Relaxed surfaces of CsS24Sc16Hf12B6 (P2/m)

Miller indices refer to the conventional cell with roughly a = 6.1 Å, b = 3.6 Å, c = 48.2 Å, beta = 89.9°. A slab's termination, or an adsorbate's site, needn't be the most stable one. Unless it was free, the lattice is the bulk crystal's, which may come from another functional.

A (001) slab (12 B, 2 Cs, 24 Hf, 48 S and 32 Sc atoms), relaxed in r2SCAN+rVV10:
118
Lattice="7.1064 0 0 3.5392 6.1623 0 0 0 64.6108" pbc="T T F"
Cs 0.041 0.024 8.456
S 1.844 1.068 10.91
S 5.358 1.067 10.912
S 3.594 4.115 10.912
S 7.148 4.138 10.873
Sc 3.6 2.084 12.333
Sc 7.154 2.099 12.288
Sc 5.383 5.158 12.288
Sc 8.91 5.158 12.291
S 0.053 0.031 13.922
S 3.606 0.027 13.933
S 1.819 3.113 13.933
S 5.379 3.113 13.933
Sc 1.827 1.058 15.464
Sc 5.382 1.058 15.464
Sc 3.598 4.14 15.464
Sc 7.151 4.14 15.465
S 3.604 2.086 17.083
S 7.157 2.085 17.086
S 5.372 5.168 17.086
S 8.928 5.168 17.086
Hf 1.829 1.059 18.852
Hf 5.382 1.059 18.852
Hf 3.598 4.14 18.852
Hf 7.152 4.14 18.852
B 0.054 0.031 20.074
B 3.607 0.031 20.073
B 1.823 3.112 20.073
B 5.377 3.112 20.073
Hf 3.602 2.085 21.306
Hf 7.155 2.085 21.306
Hf 5.371 5.166 21.306
Hf 8.924 5.166 21.306
S 1.826 1.057 23.059
S 5.38 1.057 23.059
S 3.596 4.138 23.059
S 7.149 4.138 23.059
Sc 3.602 2.085 24.711
Sc 7.155 2.085 24.711
Sc 5.371 5.166 24.711
Sc 8.925 5.166 24.711
S 0.055 0.032 26.191
S 3.608 0.032 26.191
S 1.824 3.113 26.191
S 5.378 3.113 26.191
Sc 1.831 1.06 27.67
Sc 5.384 1.06 27.67
Sc 3.6 4.141 27.67
Sc 7.153 4.141 27.67
S 3.606 2.087 29.321
S 7.159 2.087 29.321
S 5.376 5.169 29.321
S 8.929 5.169 29.321
Hf 1.831 1.06 31.076
Hf 5.384 1.06 31.076
Hf 3.601 4.141 31.076
Hf 7.154 4.141 31.076
B 0.056 0.032 32.305
B 3.609 0.032 32.305
B 1.826 3.114 32.305
B 5.379 3.114 32.305
Hf 3.604 2.086 33.534
Hf 7.157 2.086 33.534
Hf 5.373 5.167 33.534
Hf 8.927 5.167 33.534
S 1.829 1.059 35.29
S 5.382 1.059 35.29
S 3.598 4.14 35.29
S 7.152 4.14 35.29
Sc 3.604 2.086 36.941
Sc 7.157 2.086 36.941
Sc 5.374 5.167 36.941
Sc 8.927 5.167 36.941
S 0.057 0.033 38.42
S 3.61 0.033 38.42
S 1.827 3.114 38.42
S 5.38 3.114 38.42
Sc 1.833 1.061 39.9
Sc 5.386 1.061 39.9
Sc 3.603 4.142 39.9
Sc 7.156 4.142 39.9
S 3.608 2.089 41.552
S 7.161 2.089 41.552
S 5.378 5.17 41.552
S 8.931 5.17 41.552
Hf 1.833 1.061 43.305
Hf 5.386 1.061 43.305
Hf 3.603 4.142 43.305
Hf 7.156 4.142 43.305
B 0.058 0.034 44.538
B 3.611 0.034 44.538
B 1.828 3.115 44.538
B 5.381 3.115 44.537
Hf 3.606 2.087 45.759
Hf 7.159 2.087 45.759
Hf 5.376 5.168 45.759
Hf 8.929 5.169 45.759
S 1.831 1.06 47.528
S 5.384 1.061 47.525
S 3.602 4.14 47.525
S 7.153 4.14 47.525
Sc 3.607 2.088 49.147
Sc 7.159 2.088 49.147
Sc 5.376 5.168 49.147
Sc 8.929 5.169 49.145
S 0.056 0.033 50.678
S 3.615 0.033 50.678
S 1.829 3.119 50.678
S 5.381 3.115 50.689
Sc 5.387 1.047 52.323
Sc 1.835 1.062 52.278
Sc 3.591 4.15 52.323
Sc 7.17 4.15 52.32
S 3.59 2.078 53.701
S 7.183 2.078 53.699
S 5.38 5.194 53.699
S 8.932 5.17 53.738
Cs 5.394 3.122 56.154

A (110) slab (24 B, 4 Cs, 48 Hf, 96 S and 64 Sc atoms), relaxed in r2SCAN+rVV10 with the first 118 atoms held:
236
Lattice="7.1064 0 0 0.1119 48.2309 0 0 0 29.7719" pbc="T T F"
Sc 0.055 4.11 12.347
Sc 3.592 4.139 12.338
S 0.049 8.905 12.337
S 3.604 8.903 12.338
Hf 0.048 13.125 12.331
Hf 3.601 13.125 12.331
Sc 0.048 16.528 12.327
Sc 3.602 16.528 12.327
S 0.053 21.136 12.323
S 3.606 21.136 12.323
Hf 3.604 25.348 12.316
Hf 7.157 25.348 12.316
Sc 3.605 28.753 12.312
Sc 7.158 28.753 12.312
S 3.609 33.362 12.308
S 7.162 33.362 12.308
Hf 3.607 37.567 12.302
Hf 7.159 37.567 12.301
Sc 3.608 40.956 12.298
Sc 7.161 40.956 12.298
S 3.601 45.522 12.287
S 7.174 45.498 12.299
Cs 5.323 0.004 13.345
B 1.826 24.12 13.345
B 5.379 24.12 13.345
S 1.827 30.232 13.338
S 5.38 30.232 13.338
B 1.828 36.347 13.331
B 5.381 36.347 13.331
S 1.832 42.483 13.324
S 5.381 42.489 13.322
S 1.819 5.757 13.366
S 5.377 5.751 13.369
B 1.823 11.892 13.36
B 5.376 11.892 13.36
S 1.824 18.007 13.353
S 5.377 18.007 13.353
Sc 3.596 44.129 14.343
S 0.051 2.717 14.403
S 3.583 2.741 14.392
Sc 0.044 7.284 14.393
Sc 3.597 7.283 14.393
Hf 0.044 10.673 14.389
Hf 3.598 10.672 14.389
S 0.042 14.877 14.382
S 3.596 14.877 14.382
Sc 0.047 19.486 14.379
Sc 3.6 19.486 14.379
Hf 3.601 22.891 14.375
Hf 7.154 22.891 14.375
S 3.599 27.103 14.368
S 7.152 27.103 14.368
Sc 3.603 31.711 14.364
Sc 7.156 31.711 14.364
Hf 3.603 35.114 14.36
Hf 7.157 35.114 14.36
S 3.602 39.334 14.353
S 7.154 39.336 14.352
Sc 7.166 44.1 14.353
Sc 1.808 4.143 15.419
Sc 5.378 4.115 15.429
S 1.82 8.907 15.42
S 5.372 8.909 15.419
Hf 1.817 13.129 15.412
Hf 5.371 13.129 15.412
Sc 1.818 16.532 15.408
Sc 5.371 16.533 15.408
S 1.822 21.14 15.404
S 5.375 21.14 15.404
Hf 1.82 25.352 15.397
Hf 5.373 25.352 15.397
Sc 1.821 28.757 15.393
Sc 5.374 28.757 15.393
S 1.825 33.366 15.39
S 5.378 33.366 15.39
Hf 1.823 37.571 15.383
Hf 5.376 37.571 15.382
Sc 1.824 40.96 15.379
Sc 5.377 40.96 15.379
S 1.817 45.526 15.368
S 5.391 45.502 15.38
Cs 3.539 0.008 16.427
S 0.036 5.761 16.448
S 3.593 5.755 16.45
B 0.039 11.896 16.441
B 3.593 11.896 16.441
S 3.594 18.012 16.434
S 7.147 18.011 16.434
B 3.595 24.124 16.427
B 7.148 24.124 16.427
S 3.597 30.236 16.419
S 7.15 30.236 16.419
B 3.598 36.351 16.412
B 7.151 36.351 16.412
S 3.597 42.493 16.403
S 7.155 42.487 16.405
S 1.815 27.107 17.449
S 5.368 27.107 17.449
Sc 1.819 31.715 17.445
Sc 5.372 31.715 17.445
Hf 1.82 35.118 17.441
Hf 5.373 35.118 17.441
S 1.819 39.338 17.435
S 5.37 39.34 17.434
Sc 1.812 44.133 17.424
Sc 5.382 44.104 17.434
S 1.8 2.745 17.473
S 5.373 2.722 17.485
Sc 1.813 7.287 17.474
Sc 5.366 7.288 17.474
Hf 1.815 10.677 17.471
Hf 5.367 10.677 17.47
S 1.812 14.881 17.464
S 5.365 14.881 17.464
Sc 1.816 19.49 17.46
Sc 5.369 19.49 17.46
Hf 1.817 22.895 17.456
Hf 5.37 22.895 17.456
S 0.071 3.274 7.765
S 3.58 3.299 7.751
S 0.048 14.784 8.306
S 3.602 14.784 8.306
S 3.605 27.008 8.29
S 7.158 27.008 8.29
S 3.607 39.244 8.276
S 7.161 39.244 8.276
Cs 1.857 0.499 8.672
Sc 5.379 4.128 9.086
Sc 1.823 4.271 9.069
Sc 1.825 16.361 9.324
Sc 5.379 16.361 9.324
Sc 1.828 28.585 9.31
Sc 5.381 28.585 9.31
Sc 1.831 40.799 9.297
Sc 5.384 40.799 9.296
Hf 1.825 13.16 9.491
Hf 5.378 13.161 9.49
Hf 1.827 25.388 9.477
Hf 5.381 25.388 9.477
Hf 1.83 37.611 9.46
Hf 5.383 37.611 9.46
S 3.609 42.521 10.049
S 7.16 42.52 10.05
S 0.034 5.934 10.139
S 3.614 5.936 10.141
S 0.049 18.048 10.071
S 3.603 18.048 10.071
S 3.605 30.273 10.057
S 7.159 30.273 10.057
B 0.048 11.9 10.327
B 3.601 11.9 10.327
B 3.604 24.123 10.312
B 7.157 24.123 10.312
B 3.607 36.348 10.294
B 7.16 36.348 10.294
S 1.828 2.853 11.125
S 5.372 2.797 11.171
Sc 1.827 19.375 11.32
Sc 5.38 19.375 11.32
S 1.827 27.1 11.35
S 5.38 27.1 11.35
Sc 1.829 31.601 11.306
Sc 5.383 31.601 11.306
S 1.83 39.321 11.331
S 5.383 39.322 11.331
Sc 1.824 7.23 11.385
Sc 5.379 7.233 11.394
Hf 1.825 10.683 11.438
Hf 5.378 10.683 11.438
S 1.824 14.875 11.364
S 5.377 14.875 11.364
Hf 1.827 22.912 11.429
Hf 5.381 22.912 11.429
Hf 1.83 35.137 11.412
Hf 5.384 35.137 11.412
Sc 1.832 43.937 11.383
Sc 5.386 43.951 11.382
Hf 3.593 25.331 18.343
Hf 7.146 25.331 18.343
Hf 3.596 37.56 18.334
Hf 7.149 37.561 18.334
Sc 0.035 4.306 18.389
Sc 3.588 4.292 18.39
S 0.038 8.922 18.44
S 3.591 8.922 18.44
Hf 0.037 13.106 18.359
Hf 3.59 13.106 18.36
S 3.594 21.143 18.422
S 7.147 21.143 18.422
S 3.596 33.369 18.408
S 7.15 33.369 18.408
Sc 3.595 41.01 18.377
Sc 7.15 41.013 18.387
Sc 0.038 16.642 18.466
Sc 3.591 16.642 18.466
Sc 3.594 28.868 18.452
Sc 7.147 28.868 18.452
S 3.602 45.446 18.601
S 7.146 45.39 18.647
B 1.819 36.343 19.445
B 5.373 36.343 19.445
B 1.814 11.895 19.478
B 5.367 11.895 19.478
B 1.817 24.12 19.46
B 5.37 24.12 19.46
S 1.833 42.309 19.633
S 5.36 42.307 19.631
S 1.814 5.723 19.722
S 5.365 5.722 19.723
S 1.815 17.97 19.715
S 5.368 17.97 19.715
S 1.818 30.195 19.701
S 5.371 30.195 19.701
Hf 0.037 10.632 20.312
Hf 3.591 10.632 20.312
Hf 3.593 22.856 20.295
Hf 7.146 22.856 20.295
Hf 3.596 35.083 20.281
Hf 7.149 35.083 20.281
Sc 3.595 31.883 20.448
Sc 7.149 31.883 20.448
Sc 0.037 7.445 20.475
Sc 3.589 7.444 20.476
Sc 3.593 19.658 20.462
Sc 7.146 19.658 20.462
Sc 7.151 43.972 20.703
Sc 3.595 44.116 20.685
Cs 7.117 47.744 21.1
S 1.813 9 21.496
S 5.367 8.999 21.496
S 1.816 21.236 21.482
S 5.369 21.236 21.482
S 1.819 33.459 21.466
S 5.372 33.459 21.466
S 5.394 44.944 22.021
S 1.796 44.969 22.007

A (100) slab (12 B, 2 Cs, 24 Hf, 48 S and 32 Sc atoms), relaxed in r2SCAN+rVV10 with the first 59 atoms held:
118
Lattice="3.5602 0 0 0 48.231 0 0 0 29.8059" pbc="T T F"
Sc 0 4.131 12.314
S 0 8.895 12.312
Hf 0 13.117 12.327
Sc 0 16.52 12.335
S 0 21.128 12.343
Hf 0 25.34 12.356
Sc 0 28.745 12.364
S 0 33.354 12.372
Hf 0 37.558 12.386
Sc 0 40.947 12.394
S 0 45.513 12.414
S 1.78 5.744 13.335
B 1.78 11.88 13.348
S 1.78 17.995 13.363
B 1.78 24.107 13.377
S 1.78 30.219 13.392
B 1.78 36.335 13.407
S 1.78 42.47 13.419
S 0 2.701 14.34
Sc 0 7.267 14.361
Hf 0 10.656 14.369
S 0 14.86 14.382
Sc 0 19.47 14.39
Hf 0 22.875 14.398
S 0 27.087 14.412
Sc 0 31.694 14.419
Hf 0 35.097 14.428
S 0 39.319 14.442
Sc 0 44.084 14.441
Sc 1.78 4.094 15.369
S 1.78 8.889 15.389
Hf 1.78 13.109 15.402
Sc 1.78 16.512 15.41
S 1.78 21.12 15.418
Hf 1.78 25.332 15.431
Sc 1.78 28.737 15.44
S 1.78 33.346 15.447
Hf 1.78 37.55 15.461
Sc 1.78 40.94 15.469
S 1.78 45.482 15.466
S 0 5.73 16.406
B 0 11.872 16.423
S 0 17.987 16.438
B 0 24.099 16.452
S 0 30.211 16.467
B 0 36.326 16.482
S 0 42.468 16.499
Cs 0 48.215 16.452
S 1.78 2.716 17.439
Sc 1.78 7.258 17.436
Hf 1.78 10.648 17.443
S 1.78 14.852 17.457
Sc 1.78 19.461 17.465
Hf 1.78 22.867 17.473
S 1.78 27.078 17.487
Sc 1.78 31.686 17.494
Hf 1.78 35.089 17.503
S 1.78 39.309 17.515
Sc 1.78 44.104 17.535
S 0 2.912 7.949
S 0 14.789 8.311
S 0 27.013 8.339
S 0 39.253 8.371
Sc 1.78 4.044 9.089
Sc 1.78 16.363 9.333
Sc 1.78 28.587 9.362
Sc 1.78 40.804 9.398
Hf 1.78 13.162 9.487
Hf 1.78 25.39 9.518
Hf 1.78 37.616 9.546
S 0 5.843 10.088
S 0 18.046 10.085
S 0 30.271 10.114
S 0 42.526 10.148
Cs 0 0.191 10.236
B 0 11.899 10.317
B 0 24.123 10.346
B 0 36.348 10.372
S 1.78 2.758 11.203
Sc 1.78 7.193 11.339
Sc 1.78 19.368 11.334
Hf 1.78 10.675 11.42
S 1.78 14.869 11.367
S 1.78 27.095 11.397
Sc 1.78 31.595 11.365
S 1.78 39.316 11.426
Hf 1.78 22.907 11.456
Hf 1.78 35.133 11.482
Sc 1.78 43.932 11.491
Hf 0 13.074 18.344
Sc 0 4.285 18.366
S 0 8.888 18.407
S 0 21.112 18.433
Hf 0 25.299 18.374
Hf 0 37.528 18.41
Sc 0 16.612 18.465
Sc 0 28.838 18.495
S 0 33.337 18.463
Sc 0 40.999 18.483
S 0 45.406 18.684
B 1.78 11.859 19.455
B 1.78 24.083 19.483
B 1.78 36.305 19.512
S 1.78 5.703 19.672
S 1.78 17.936 19.715
S 1.78 30.161 19.745
S 1.78 42.296 19.68
Hf 0 10.593 20.284
Hf 0 22.817 20.312
Hf 0 35.044 20.345
Sc 0 7.406 20.445
Sc 0 19.619 20.468
Sc 0 31.843 20.498
Sc 0 44.087 20.843
S 1.78 8.962 21.462
S 1.78 21.193 21.49
S 1.78 33.415 21.517
S 1.78 44.764 22.225
